Relaxed structures from a DFT study of interstitial H in GaAlAs2 (P-4m2)

They can include metastable forms and reference structures, such as a clean host or a free molecule. Learned potentials proposed many of the starting structures, and made any amorphous part.

A periodic cell (Al12As24Ga12H, charge +1), relaxed in r2SCAN:
49
Lattice="-4.0142 -8.0284 -5.6691 4.0142 -8.0284 5.6691 -8.0284 4.0142 5.6691" pbc="T T T"
Al -2.006 -10.03 -2.832
Al -6.411 -6.03 -2.552
As -2.011 -12.043 -1.432
As -6.033 -8.079 -1.373
As -2.01 -8.034 -1.413
As -6.032 -3.974 -1.369
As -2.011 -3.997 -1.415
Ga -4.008 -12.019 -0.001
Ga -3.999 -8.01 0.025
Ga 0.003 -8.022 0.008
Ga -8.059 -4.001 0.039
Ga -3.994 -4.024 0.025
Ga -0.003 -4.017 0.012
As 0.299 -14.039 1.187
As -4.017 -10.03 1.417
As -0.009 -10.036 1.421
As -8.032 -6.022 1.425
As -3.997 -6.014 1.431
As -0.001 -6.02 1.422
As -8.006 -1.988 1.427
As -4.015 -2.011 1.425
As -0.002 -2.011 1.432
H -0.966 -13.91 2.003
Al -6.023 -10.033 2.821
Al -2.02 -10.036 2.823
Al 2 -10.039 2.823
Al -6.01 -5.993 2.815
Al -1.992 -6.019 2.845
Al 1.999 -6.024 2.834
Al -6.009 -2.006 2.85
Al -2.015 -2.02 2.827
Al -9.952 -1.999 2.898
As -6.005 -12.053 4.215
As -5.978 -8.006 4.193
As -2.002 -8.036 4.237
As 1.99 -8.034 4.232
As -6.025 -4.011 4.248
As -2.001 -4.013 4.248
As -6.028 0.001 4.253
Ga -7.988 -7.931 5.57
Ga -8.027 3.924 5.593
Ga -0.002 -8.061 5.662
Ga -4.004 -8.018 5.66
Ga -4.014 -4.015 5.663
Ga -4.047 -0.025 5.71
As -4.035 -6.02 7.076
As -0.055 -6.031 7.054
As -4.025 -2.03 7.106
Al -2.047 -6.037 8.492

A periodic cell (Al12As24Ga12H, charge -1), relaxed in r2SCAN:
49
Lattice="-4.0142 -8.0284 -5.6691 4.0142 -8.0284 5.6691 -8.0284 4.0142 5.6691" pbc="T T T"
Al -2.406 -6.008 -2.68
Al -5.619 -6.012 -2.64
H -4.036 -6.003 -1.803
As -2.057 -12.032 -1.481
As -6.032 -8.088 -1.4
As -2.027 -8.08 -1.427
As -6.051 -3.951 -1.374
As -2.03 -3.938 -1.423
Ga -4.023 -8.071 0.003
Ga -4.026 -3.959 0.003
Ga -0.023 -3.989 -0.021
Ga -8.073 -3.949 0.04
As -0.017 -14.042 1.175
As -4.008 -10.062 1.438
As -0.014 -10.057 1.388
As -8.044 -6.017 1.392
As -4.014 -6.016 1.382
As -0.032 -6.021 1.384
As -0.04 -1.982 1.395
As -8.201 -1.996 1.531
As -4.053 -1.981 1.457
Al -6.027 -10.043 2.822
Al -10.063 -6.019 2.789
Al -6.017 -6.009 2.792
Al -2.031 -6.034 2.834
Al 1.976 -6.02 2.801
Al -6.101 -1.999 2.814
Al -2.032 -2.023 2.843
Al -2.003 -10.025 2.85
As -6.023 -12.063 4.207
As -6.007 -8.01 4.194
As 1.951 -8.033 4.19
As -6.032 -4.013 4.223
As -1.987 -4.033 4.249
As -6.044 0.004 4.229
As -2.016 -8.024 4.272
Ga -8.048 -7.993 5.548
Ga -8.042 -4.03 5.644
Ga -4.014 -4.017 5.643
Ga -4.042 -8.072 5.702
Ga 0.001 -7.981 5.719
Ga 0.013 -4.079 5.725
Ga -4.036 -0.007 5.651
As -3.992 -6.018 7.071
As -4.03 -2.014 7.079
As 0.158 -6.035 7.2
Al -6.024 -6.01 8.456
Al -1.945 -6.029 8.457
Ga -4.046 -4.046 11.224

A periodic cell (Al12As24Ga12H, atomic moments summing to 0.5 μB), relaxed in r2SCAN:
49
Lattice="-4.0142 -8.0284 -5.6691 4.0142 -8.0284 5.6691 -8.0284 4.0142 5.6691" pbc="T T T"
H -4.892 -6.053 -3.496
Al -2.023 -10.023 -2.832
Al -6.272 -6.033 -2.627
As -2.034 -12.035 -1.432
As -2.042 -8.014 -1.429
As -6.068 -3.972 -1.37
As -2.029 -4.001 -1.435
As -6.092 -8.076 -1.344
Ga -4.029 -12.03 0.01
Ga -4.04 -8.012 0.013
Ga -0.032 -8.021 0
Ga -8.062 -3.987 0.042
Ga -4.022 -4.007 -0.006
Ga -0.028 -4.003 0.01
As 0.502 -14.042 1.032
As -4.034 -10.026 1.422
As -0.034 -10.037 1.417
As -8.042 -6.009 1.438
As -4.005 -5.999 1.409
As -0.017 -6.016 1.417
As -7.951 -1.981 1.442
As -3.997 -2.01 1.426
As -0.015 -1.993 1.429
Al -6.034 -10.033 2.849
Al -2.038 -10.036 2.839
Al 1.981 -10.036 2.815
Al -6.005 -5.978 2.808
Al -2.011 -6.014 2.841
Al -9.931 -1.99 2.841
Al 1.976 -6.028 2.85
Al -5.974 -1.999 2.862
Al -2.016 -2.001 2.85
As -5.987 -12.084 4.191
As -5.987 -7.981 4.188
As -2.007 -8.027 4.241
As 1.987 -8.044 4.234
As -6.034 -4.005 4.258
As -2.021 -4.01 4.254
As -6.036 0.004 4.266
Ga -8.008 -7.951 5.576
Ga -4.015 -8.021 5.664
Ga 0 -8.047 5.67
Ga -4.028 -4.014 5.685
Ga -4.067 -0.023 5.738
As -4.04 -6.026 7.087
As -0.036 -6.035 7.063
As -4.045 -2.029 7.137
Al -2.017 -6.055 8.473
Ga -3.988 -4.086 11.243

A periodic cell (Al12As24Ga12H, charge +1), relaxed in r2SCAN:
49
Lattice="-4.0142 -8.0284 -5.6691 4.0142 -8.0284 5.6691 -8.0284 4.0142 5.6691" pbc="T T T"
Al -5.979 -6.025 -2.825
As -2.019 -8.036 -1.467
As -1.943 -11.994 -1.368
As -5.989 -8.036 -1.424
As -5.983 -4.022 -1.419
As -1.977 -4.004 -1.429
Ga -3.971 -12.055 0.025
Ga -3.997 -8.058 0.009
Ga -7.986 -8.035 0.005
Ga -11.996 -3.996 0.003
Ga -7.995 -4.027 -0.007
Ga -3.979 -4.007 0.001
H 0.272 -6.927 0.756
As 0.045 -14.06 1.439
As -3.983 -10.046 1.428
As -7.991 -6.03 1.413
As -3.959 -6.038 1.39
As -7.989 -2.019 1.407
As -3.979 -2.011 1.423
As 0.019 -1.973 1.42
As 0.047 -10.084 1.47
As 0.068 -5.722 1.622
Al -5.981 -10.05 2.845
Al -1.995 -10.048 2.846
Al -5.963 -6.07 2.791
Al -10.009 -6.039 2.8
Al -9.975 -1.986 2.821
Al -5.997 -2.006 2.816
Al -1.982 -2.01 2.842
Al -2.035 -6.031 2.891
As -5.987 -12.056 4.245
As -5.977 -8.041 4.247
As -5.927 -4.049 4.193
As -5.972 -0.016 4.242
As -1.964 -8.048 4.251
As 2.049 -8.022 4.258
As -1.968 -4.009 4.266
Ga -7.996 -4.443 5.373
Ga -7.987 0.108 5.618
Ga -7.959 -8.059 5.701
Ga -3.973 -8.037 5.667
Ga 0.041 -8.029 5.68
Ga -3.966 -4.028 5.708
As -3.961 -6.038 7.092
As 0.046 -6.033 7.099
As -3.973 -2.009 7.097
Al -5.945 -6.002 8.513
Al -1.958 -6.032 8.507
Al -5.891 -1.958 8.606

A periodic cell (Al12As24Ga12H, charge +1), relaxed in r2SCAN:
49
Lattice="-4.0142 -8.0284 -5.6691 4.0142 -8.0284 5.6691 -8.0284 4.0142 5.6691" pbc="T T T"
Al -6.011 -6.007 -2.859
Al -2.023 -6.007 -2.853
As -6.078 -3.963 -1.485
As -1.943 -3.969 -1.478
As -2.007 -12.015 -1.438
As -6.041 -8.002 -1.442
As -2.003 -8 -1.433
Ga -4.004 -3.564 -0.315
Ga -4.028 -8.129 -0.061
Ga -0.025 -12.027 0.014
Ga -8.032 -8.011 -0.003
Ga -8.047 -3.978 0.016
H -4.247 -5.112 0.653
As -0.004 -14.033 1.412
As -4.035 -10.062 1.402
As 0.004 -10.005 1.406
As -8.032 -6.001 1.406
As 0.008 -5.989 1.402
As -8.034 -1.977 1.419
As 0.012 -1.968 1.409
As -4.014 -1.926 1.433
As -4.047 -6.313 1.605
Al -6.033 -10.027 2.831
Al -2.021 -9.975 2.778
Al -10.031 -5.992 2.827
Al -6.044 -1.993 2.831
Al -1.98 -1.975 2.817
Al -6.116 -6.046 2.918
Al -1.942 -5.982 2.866
As -6.018 -12.029 4.236
As -2.012 -8.006 4.239
As 2.015 -7.995 4.227
As -6.022 -3.994 4.235
As -2.01 -3.969 4.229
As -6.015 0.016 4.231
As -6.043 -8.051 4.283
Ga 0.01 -7.962 5.649
Ga 0.002 -4.016 5.645
Ga -8.022 -12.016 5.654
Ga -4.015 -7.999 5.671
Ga -8.026 -3.986 5.662
Ga -4.013 -3.981 5.652
Ga -7.995 0.044 5.682
As -3.993 -5.984 7.062
As 0.001 -5.992 7.083
As -4.013 -1.985 7.077
Al -5.996 -5.959 8.455
Al -2.002 -6.003 8.496
Al -6.013 -1.973 8.492

A periodic cell (Al12As24Ga12H, atomic moments summing to 0.5 μB), relaxed in r2SCAN:
49
Lattice="-4.0142 -8.0284 -5.6691 4.0142 -8.0284 5.6691 -8.0284 4.0142 5.6691" pbc="T T T"
Al -2.026 -5.986 -2.857
Al -6.031 -5.994 -2.836
As -6.06 -3.947 -1.493
As -1.961 -3.932 -1.529
As -2.015 -12.006 -1.448
As -6.039 -8.005 -1.437
As -2.018 -7.988 -1.443
Ga -3.998 -3.707 -0.223
Ga -0.038 -12.032 0.026
Ga -4.032 -8.104 -0.04
Ga -8.035 -8.004 -0.006
Ga -8.029 -3.968 -0.019
H -3.977 -5.033 0.749
As -0.027 -14.04 1.424
As -4.036 -10.066 1.384
As -0.015 -9.993 1.401
As -8.031 -5.985 1.395
As -0.017 -5.984 1.393
As -8.039 -1.979 1.415
As -0.002 -1.973 1.397
As -4.009 -1.92 1.41
As -4.037 -6.437 1.709
Al -6.028 -10.009 2.82
Al -2.035 -9.977 2.79
Al -10.036 -5.981 2.811
Al -6.026 -1.976 2.809
Al -2.001 -1.976 2.807
Al -6.102 -6.053 2.903
Al -1.957 -6.052 2.893
As -6.028 -12.017 4.229
As 2 -7.983 4.223
As -6.028 -3.986 4.213
As -2.005 -3.987 4.202
As -6.024 0.026 4.229
As -6.068 -8.046 4.294
As -1.98 -8.038 4.288
Ga -8.036 -12.011 5.646
Ga -8.034 -3.98 5.648
Ga -4.006 -3.971 5.624
Ga -0.005 -4.022 5.644
Ga -8.039 0.043 5.643
Ga -4.02 -8.001 5.666
Ga 0.018 -7.975 5.687
As -3.999 -5.965 7.042
As 0 -5.985 7.084
As -4.021 -1.982 7.071
Al -6.003 -5.942 8.438
Al -2.012 -5.993 8.486
Al -6.03 -1.967 8.478

A periodic cell (Al24As48Ga24H, charge -1), relaxed in r2SCAN:
97
Lattice="8.0284 0 -11.3381 4.0142 12.0426 -5.6691 8.0284 4.0142 11.3381" pbc="T T T"
Al 10.04 6.027 -14.135
Al 10.037 10.024 -14.148
As 10.033 12.047 -12.758
As 14.049 12.041 -12.757
As 10.064 8.026 -12.714
Ga 8.03 4.018 -11.33
Ga 8.035 8.024 -11.324
Ga 12.069 7.971 -11.267
Ga 12.036 12.039 -11.338
As 8.001 2.014 -9.901
As 8.058 6.023 -9.898
As 8.032 10.035 -9.896
As 12.049 10.039 -9.911
As 16.067 14.044 -9.92
As 12.219 6.026 -9.78
Al 10.021 2.008 -8.498
Al 6.039 6.015 -8.493
Al 10.112 6.018 -8.53
Al 6.025 10.024 -8.479
Al 10.046 10.025 -8.493
Al 14.053 10.045 -8.501
Al 14.068 14.045 -8.509
As 6.022 4.005 -7.086
As 10.031 4.021 -7.092
As 6.03 8.019 -7.067
As 10.036 8.016 -7.085
As 14.054 8.087 -7.057
As 6.014 12.046 -7.082
As 10.031 12.04 -7.089
As 14.063 12.051 -7.087
Ga 4.014 4.022 -5.669
Ga 8.028 4.008 -5.67
Ga 12.037 4.009 -5.672
Ga 8.04 8.024 -5.653
Ga 12.043 8.034 -5.671
Ga 8.021 12.053 -5.665
Ga 12.048 12.053 -5.676
Ga 16.053 12.043 -5.633
As 3.997 2.001 -4.257
As 4 10.049 -4.253
As 12.058 10.049 -4.254
As 12.039 14.065 -4.254
As 8.031 2.005 -4.238
As 4.007 6.026 -4.234
As 8.033 6.015 -4.234
As 12.058 6.025 -4.25
As 8.033 10.045 -4.238
As 16.052 10.058 -4.182
As 16.061 14.061 -4.23
Al 6.001 1.995 -2.851
Al 1.999 2.017 -2.824
Al 6.02 6.018 -2.831
Al 10.05 6.017 -2.835
Al 14.062 6.025 -2.825
Al 6.005 10.042 -2.848
Al 10.059 10.039 -2.844
Al 14.037 10.028 -2.793
Al 10.03 14.038 -2.83
Al 14.049 14.034 -2.831
As 2.027 4.019 -1.387
As 5.987 3.994 -1.443
As 10.069 4.001 -1.438
As 14.017 4.034 -1.394
As 5.994 8.045 -1.443
As 10.074 8.041 -1.445
As 14.03 8.015 -1.385
As 10.05 12.032 -1.417
As 14.041 12.043 -1.397
Ga 8.027 3.978 -0.093
Ga 8.035 8.065 -0.097
Ga 16.037 4.029 -0.001
Ga 8.037 12.036 -0.004
Ga 12.043 12.042 0.031
Ga 16.052 16.041 -0.003
Ga 4.03 4.075 0.068
Ga 12.024 4.077 0.072
Ga 12.028 7.968 0.068
As 8.032 6.026 1.189
As 4.006 2.015 1.431
As 8.034 10.025 1.412
As 12.056 10.029 1.435
As 12.034 14.032 1.485
As 11.875 6.027 1.56
Al 13.979 6.019 2.813
Al 10.043 10.044 2.837
Al 10.018 14.054 2.874
Al 6.444 6.02 3.031
Al 9.638 6.018 3.018
H 8.031 6.013 3.895
As 6.022 3.958 4.286
As 10.029 3.95 4.284
As 10.034 8.086 4.282
As 10.018 12.04 4.267
Ga 8.028 3.974 5.7
Ga 8.03 8.073 5.697
Ga 12.035 12.042 5.675
As 8.03 6.03 7.092

A periodic cell (Al24As48Ga24H, charge +1), relaxed in r2SCAN:
97
Lattice="8.0284 0 -11.3381 4.0142 12.0426 -5.6691 8.0284 4.0142 11.3381" pbc="T T T"
Al 10.067 10.043 -14.167
As 10.031 8.042 -12.752
As 10.032 12.044 -12.756
As 14.048 12.047 -12.757
Ga 8.027 4.014 -11.32
Ga 8.024 8.028 -11.329
Ga 12.049 8.036 -11.334
Ga 12.042 12.043 -11.339
As 8.032 2.006 -9.91
As 8.026 6.024 -9.912
As 12.036 6.025 -9.922
As 8.034 10.035 -9.914
As 12.046 10.04 -9.911
As 16.055 14.058 -9.927
Al 6.027 2.007 -8.5
Al 10.036 2.01 -8.498
Al 10.035 6.026 -8.504
Al 6.029 10.037 -8.503
Al 10.04 10.035 -8.5
Al 14.065 10.026 -8.52
As 6.015 4.018 -7.098
As 10.033 4.021 -7.096
As 6.022 8.031 -7.094
As 10.034 8.031 -7.091
As 14.041 8.028 -7.095
As 6.025 12.04 -7.089
As 10.037 12.044 -7.093
As 13.992 12.073 -7.145
Ga 16.061 12.48 -5.972
Ga 4.019 4.007 -5.669
Ga 8.022 4.028 -5.685
Ga 12.037 4.024 -5.678
Ga 8.028 8.032 -5.67
Ga 12.034 8.022 -5.67
Ga 8.03 12.044 -5.668
Ga 4.041 8.049 -5.646
Ga 12.02 12.057 -5.649
H 15.914 10.925 -4.969
As 8.006 2.021 -4.27
As 4.021 6.022 -4.258
As 8.028 6.025 -4.254
As 8.027 10.037 -4.252
As 12.032 10.033 -4.253
As 4.016 2.004 -4.249
As 12.037 6.023 -4.249
As 4.029 10.052 -4.245
As 12.028 14.063 -4.25
As 16.059 14.12 -4.218
As 16.047 9.714 -4.036
Al 10.012 2.054 -2.882
Al 2.016 1.996 -2.834
Al 6.02 2.012 -2.833
Al 2.09 6.012 -2.766
Al 6.028 6.027 -2.838
Al 10.03 6.032 -2.841
Al 14.038 6.011 -2.837
Al 6.034 10.04 -2.827
Al 10.025 10.041 -2.836
Al 13.958 9.995 -2.751
Al 14.02 14.043 -2.837
As 2.011 3.99 -1.399
As 6.017 4.021 -1.427
As 10.028 4.028 -1.425
As 14.05 4.011 -1.422
As 6.019 8.031 -1.424
As 10.033 8.033 -1.425
As 14.03 7.988 -1.381
As 10.037 12.047 -1.426
As 14.048 12.041 -1.42
Ga 0.005 0.011 -0.004
Ga 4.025 4.007 0.013
Ga 8.019 4.027 -0.006
Ga 12.037 4.073 -0.013
Ga 8.025 8.024 -0.01
Ga 12.016 8.022 0.02
Ga 12.033 12.03 0
Ga 8.028 12.052 -0.011
Ga 16.053 16.051 0.002
As 4.01 2.002 1.425
As 8.023 6.026 1.42
As 12.035 6.033 1.445
As 8.026 10.039 1.404
As 12.035 10.033 1.43
As 12.061 14.036 1.408
Al 6.01 2.012 2.836
Al 6.013 6.021 2.824
Al 10.022 6.013 2.837
Al 10.016 10.02 2.818
Al 14.045 10.038 2.834
Al 10.052 14.08 2.792
As 6.016 4.019 4.242
As 10.037 4.004 4.243
As 10.037 8.025 4.249
As 10.093 12.059 4.203
Ga 8.023 7.894 5.63
Ga 8.026 3.979 5.65
As 8.028 5.955 7.104

A periodic cell (Al24As48Ga24H, charge -1), relaxed in r2SCAN:
97
Lattice="8.0284 0 -11.3381 4.0142 12.0426 -5.6691 8.0284 4.0142 11.3381" pbc="T T T"
Al 10.042 6.03 -14.135
Al 10.036 10.029 -14.147
As 10.033 12.049 -12.755
As 14.048 12.046 -12.757
As 10.064 8.029 -12.718
Ga 8.028 4.016 -11.329
Ga 8.038 8.021 -11.322
Ga 12.068 7.971 -11.268
Ga 12.038 12.037 -11.335
As 8.002 2.01 -9.9
As 8.053 6.017 -9.896
As 8.033 10.029 -9.896
As 12.049 10.032 -9.908
As 16.063 14.041 -9.919
As 12.214 6.021 -9.779
Al 10.025 2.01 -8.5
Al 6.035 6.019 -8.49
Al 10.106 6.02 -8.525
Al 6.027 10.029 -8.477
Al 10.045 10.032 -8.491
Al 14.059 10.05 -8.502
Al 14.065 14.04 -8.511
As 6.021 4.007 -7.087
As 10.034 4.019 -7.091
As 6.027 8.023 -7.069
As 10.041 8.021 -7.088
As 14.059 8.085 -7.06
As 6.011 12.049 -7.081
As 10.032 12.046 -7.088
As 14.061 12.051 -7.081
Ga 8.027 4.009 -5.67
Ga 12.041 4.005 -5.672
Ga 8.04 8.025 -5.658
Ga 12.046 8.032 -5.67
Ga 8.022 12.052 -5.665
Ga 12.046 12.05 -5.67
Ga 16.055 12.045 -5.633
As 3.999 2.001 -4.262
As 12.051 6.019 -4.252
As 4 10.043 -4.25
As 12.042 14.063 -4.259
As 8.029 2.003 -4.243
As 4.012 6.023 -4.231
As 8.034 6.016 -4.239
As 8.033 10.04 -4.243
As 12.052 10.043 -4.249
As 16.054 10.059 -4.183
As 16.057 14.057 -4.226
Al 6.001 1.997 -2.852
Al 2.005 2.019 -2.825
Al 6.023 6.022 -2.83
Al 10.049 6.02 -2.834
Al 14.056 6.026 -2.827
Al 6.008 10.049 -2.849
Al 10.054 10.046 -2.842
Al 14.036 10.031 -2.797
Al 10.035 14.038 -2.833
Al 14.044 14.033 -2.826
As 2.024 4.02 -1.391
As 5.981 3.995 -1.446
As 10.077 3.998 -1.445
As 14.018 4.033 -1.395
As 5.991 8.049 -1.447
As 10.082 8.044 -1.447
As 14.031 8.017 -1.39
As 10.05 12.037 -1.414
As 14.045 12.038 -1.395
Ga 8.029 3.972 -0.107
Ga 8.037 8.069 -0.105
Ga 16.037 4.026 0.004
Ga 8.035 12.036 -0.003
Ga 12.045 12.038 0.034
Ga 16.051 16.039 0
Ga 4.025 4.074 0.066
Ga 12.026 4.074 0.075
Ga 12.034 7.965 0.071
As 8.031 6.021 1.167
As 4.009 2.013 1.428
As 8.036 10.023 1.409
As 12.051 10.023 1.437
As 12.036 14.026 1.483
As 11.874 6.021 1.564
Al 13.982 6.021 2.816
Al 10.038 10.048 2.841
Al 10.018 14.059 2.869
Al 6.451 6.021 3.021
Al 9.623 6.021 3.013
H 8.033 6.021 3.945
As 6.027 3.96 4.28
As 10.027 3.958 4.281
As 10.028 8.082 4.282
As 10.02 12.048 4.265
Ga 8.028 3.972 5.706
Ga 12.041 8.04 5.669
Ga 8.029 8.073 5.706
Ga 12.035 12.039 5.677
As 8.031 6.024 7.096

A periodic cell (Al24As48Ga24H, atomic moments summing to 0.5 μB), relaxed in r2SCAN:
97
Lattice="8.0284 0 -11.3381 4.0142 12.0426 -5.6691 8.0284 4.0142 11.3381" pbc="T T T"
As 10.03 8.026 -12.765
As 10.036 12.031 -12.753
As 14.049 12.04 -12.754
Ga 8.029 4.005 -11.321
Ga 12.039 8.03 -11.34
Ga 12.043 12.038 -11.333
As 8.03 1.997 -9.902
As 8.027 6.02 -9.912
As 12.047 6.022 -9.914
As 8.034 10.029 -9.916
As 12.045 10.03 -9.91
As 16.058 14.064 -9.928
Al 6.023 1.999 -8.491
Al 10.039 2.003 -8.495
Al 10.039 6.026 -8.506
Al 6.028 10.027 -8.502
Al 10.039 10.034 -8.499
Al 14.06 10.045 -8.51
As 13.997 12.095 -7.165
As 6.01 4.019 -7.098
As 10.032 4.02 -7.096
As 6.021 8.024 -7.085
As 10.039 8.029 -7.086
As 14.055 8.041 -7.086
As 6.026 12.029 -7.084
As 10.038 12.044 -7.089
Ga 16.054 12.336 -5.891
Ga 8.016 4.027 -5.688
Ga 12.041 4.025 -5.68
Ga 8.028 8.028 -5.668
Ga 12.045 8.027 -5.666
Ga 8.032 12.034 -5.664
Ga 12.045 12.059 -5.669
H 16.07 10.972 -4.938
As 8.007 2.026 -4.275
As 12.047 10.041 -4.252
As 12.04 14.06 -4.251
As 16.061 14.131 -4.255
As 4.015 2.005 -4.248
As 4.009 6.023 -4.249
As 8.028 6.022 -4.249
As 12.041 6.024 -4.245
As 4.019 10.038 -4.246
As 8.033 10.03 -4.243
As 16.064 9.586 -3.926
Al 10.012 2.051 -2.881
Al 14.051 14.047 -2.855
Al 2.014 1.992 -2.827
Al 6.021 2.011 -2.833
Al 6.02 6.02 -2.837
Al 10.032 6.035 -2.834
Al 14.049 6.02 -2.831
Al 6.027 10.035 -2.831
Al 10.04 10.037 -2.834
Al 13.987 9.98 -2.754
Al 10.047 14.041 -2.817
Al 18.068 14.05 -2.845
Al 2.077 5.958 -2.741
As 2.043 3.961 -1.357
As 6.021 4.015 -1.417
As 10.036 4.03 -1.427
As 14.049 4.02 -1.421
As 6.017 8.027 -1.424
As 10.034 8.036 -1.415
As 14.018 7.988 -1.363
As 10.043 12.036 -1.411
As 14.052 12.041 -1.431
Ga 0 0 -0.001
Ga 4.041 3.982 0.045
Ga 8.029 4.026 -0.004
Ga 12.039 4.074 -0.003
Ga 8.023 8.026 -0.003
Ga 12.02 8.013 0.041
Ga 8.028 12.05 0
Ga 12.048 12.028 0.002
Ga 16.053 12.036 0
Ga 16.053 16.05 0.001
As 8.026 6.026 1.427
As 8.032 10.038 1.416
As 12.036 10.033 1.428
As 12.067 14.038 1.401
As 4.031 1.979 1.451
As 12.031 6.033 1.458
Al 6.02 6.031 2.838
Al 10.025 6.021 2.85
Al 10.028 10.046 2.834
Al 14.043 10.037 2.832
Al 10.061 14.088 2.788
As 6.024 4.017 4.242
As 10.04 4.002 4.238
As 10.085 12.095 4.177
As 10.026 8.038 4.255
Ga 8.038 3.973 5.652
Ga 8.026 7.903 5.668
Ga 12.037 8.028 5.67
Ga 12.037 12.054 5.67
As 8.032 5.938 7.103

A periodic cell (Al12As24Ga12H, charge +1), relaxed in r2SCAN:
49
Lattice="-4.0142 -8.0284 -5.6691 4.0142 -8.0284 5.6691 -8.0284 4.0142 5.6691" pbc="T T T"
Al -2.057 -6.075 -2.901
Al -1.999 -10.014 -2.789
Al -6.075 -6.017 -2.844
As -2.358 -3.991 -1.615
As -2.046 -12.036 -1.415
As -6.028 -8.02 -1.438
As -2.035 -8 -1.414
As -6.129 -4.004 -1.448
H -1.171 -3.907 -0.688
Ga -0.034 -12.027 -0.012
Ga -7.998 -8.022 0.012
Ga -4.043 -8.021 0.006
Ga -8.095 -4.008 0.008
Ga -4.193 -4.005 0.033
As -0.062 -14.044 1.395
As -4.061 -10.026 1.412
As -0.078 -10.01 1.388
As -8.056 -6.012 1.423
As -4.051 -6.014 1.418
As -8.058 -1.995 1.418
As -4.053 -1.992 1.416
As -0.013 -6.069 1.472
As -0.009 -1.95 1.48
Al -6.056 -10.02 2.836
Al -2.068 -10.014 2.828
Al 1.932 -9.945 2.755
Al -6.053 -6.015 2.838
Al -2.058 -5.996 2.848
Al -6.057 -2.02 2.837
Al -2.057 -2.015 2.849
Al 2.006 -6.03 2.882
As -6.071 -12.027 4.244
As -6.059 -8.018 4.244
As -2.056 -8.014 4.237
As -6.04 -4.01 4.245
As -5.985 0.009 4.224
As 1.957 -8.037 4.269
As -2.047 -4.006 4.254
Ga -8.047 -4.007 5.636
Ga -4.059 -8.018 5.663
Ga -0.064 -8.012 5.672
Ga 3.977 -8.02 5.65
Ga -4.044 -4.001 5.683
Ga -0.04 -4.005 5.672
Ga -7.632 0.002 5.972
As -4.055 -6.017 7.089
As -0.053 -6.012 7.088
As -4.047 -1.998 7.098
Al -2.053 -5.991 8.505

A periodic cell (Al12As24Ga12H, charge +1), relaxed in r2SCAN:
49
Lattice="-4.0142 -8.0284 -5.6691 4.0142 -8.0284 5.6691 -8.0284 4.0142 5.6691" pbc="T T T"
Al -6.048 -6.01 -2.854
Al -2.034 -6.017 -2.856
Al -1.987 -10.022 -2.768
As -2.037 -12.045 -1.418
As -6.049 -7.978 -1.381
As -2.038 -8.001 -1.421
As -6.03 -4.014 -1.434
As -2.043 -4.011 -1.449
Ga -4.019 -12.018 0.024
Ga -0.023 -12.028 0.004
Ga -4.018 -8.024 0.02
Ga -0.028 -8.022 0.002
Ga -8.04 -3.997 -0.019
Ga -4.029 -4.044 -0.009
As 0.244 -1.996 1.166
As -0.027 -14.043 1.409
As -4.018 -10.016 1.422
As -0.027 -10.026 1.417
As -8.065 -5.995 1.417
As -4.049 -6.02 1.429
As -0.029 -6.011 1.416
As -8.067 -2.001 1.398
As -4.086 -2.005 1.373
H -1.135 -1.956 1.78
Al -6.032 -9.999 2.806
Al -2.018 -10.026 2.842
Al 1.979 -10.03 2.82
Al -6.057 -6.013 2.841
Al -2.039 -6.018 2.821
Al 1.979 -6.008 2.825
Al -6.076 -2.022 2.81
Al -2.393 -2.002 3.101
As -5.998 -12.014 4.18
As -6.054 -8.018 4.239
As -2.03 -8.016 4.238
As 1.979 -8.022 4.223
As -6.055 -4.007 4.244
As -6.012 -0.008 4.19
As -2.032 -4.048 4.29
Ga -8.009 -11.937 5.55
Ga -8.029 -0.086 5.559
Ga -4.042 -8.022 5.654
Ga -0.02 -7.993 5.653
Ga -4.066 -4.019 5.695
Ga -4.065 0.018 5.695
As -4.046 -6.029 7.087
As -0.02 -6.011 7.082
As -4.041 -1.998 7.089
Al -2.031 -6.012 8.476

A periodic cell (Al12As24Ga12H, charge +1), relaxed in HSE06:
49
Lattice="-4.0142 -8.0284 -5.6691 4.0142 -8.0284 5.6691 -8.0284 4.0142 5.6691" pbc="T T T"
Al -6.011 -6.009 -2.859
Al -2.028 -6.009 -2.856
As -6.076 -3.967 -1.487
As -1.937 -3.968 -1.49
As -2.008 -12.013 -1.439
As -6.044 -8.004 -1.442
As -2.006 -8.001 -1.436
Ga -3.998 -3.55 -0.326
Ga -4.029 -8.123 -0.062
Ga -0.024 -12.025 0.009
Ga -8.043 -3.973 0.015
H -4.235 -5.13 0.681
As -0.008 -14.033 1.406
As -4.037 -10.058 1.405
As 0.004 -10.007 1.406
As -8.034 -6 1.399
As 0.012 -5.994 1.399
As -8.039 -1.972 1.42
As 0.015 -1.966 1.405
As -4.014 -1.921 1.44
As -4.033 -6.304 1.614
Al -6.036 -10.029 2.831
Al -2.021 -9.978 2.779
Al -10.03 -5.993 2.825
Al -6.048 -1.991 2.832
Al -1.976 -1.976 2.816
Al -6.118 -6.039 2.913
Al -1.927 -5.989 2.877
As -6.015 -12.029 4.238
As -2.011 -8.013 4.243
As 2.007 -7.996 4.227
As -6.018 -3.992 4.237
As -2.011 -3.969 4.232
As -6.02 0.017 4.231
As -6.045 -8.048 4.272
Ga -8.027 -12.015 5.647
Ga 0.004 -4.014 5.647
Ga -4.021 -8 5.666
Ga 0.008 -7.961 5.652
Ga -8.029 -3.989 5.658
Ga -4.011 -3.984 5.659
Ga -8.001 0.042 5.681
Ga -4.023 0.012 5.666
As -3.99 -5.99 7.064
As 0 -5.99 7.087
As -4.017 -1.987 7.081
Al -5.995 -5.957 8.453
Al -2.004 -6.002 8.5
Al -6.015 -1.973 8.495
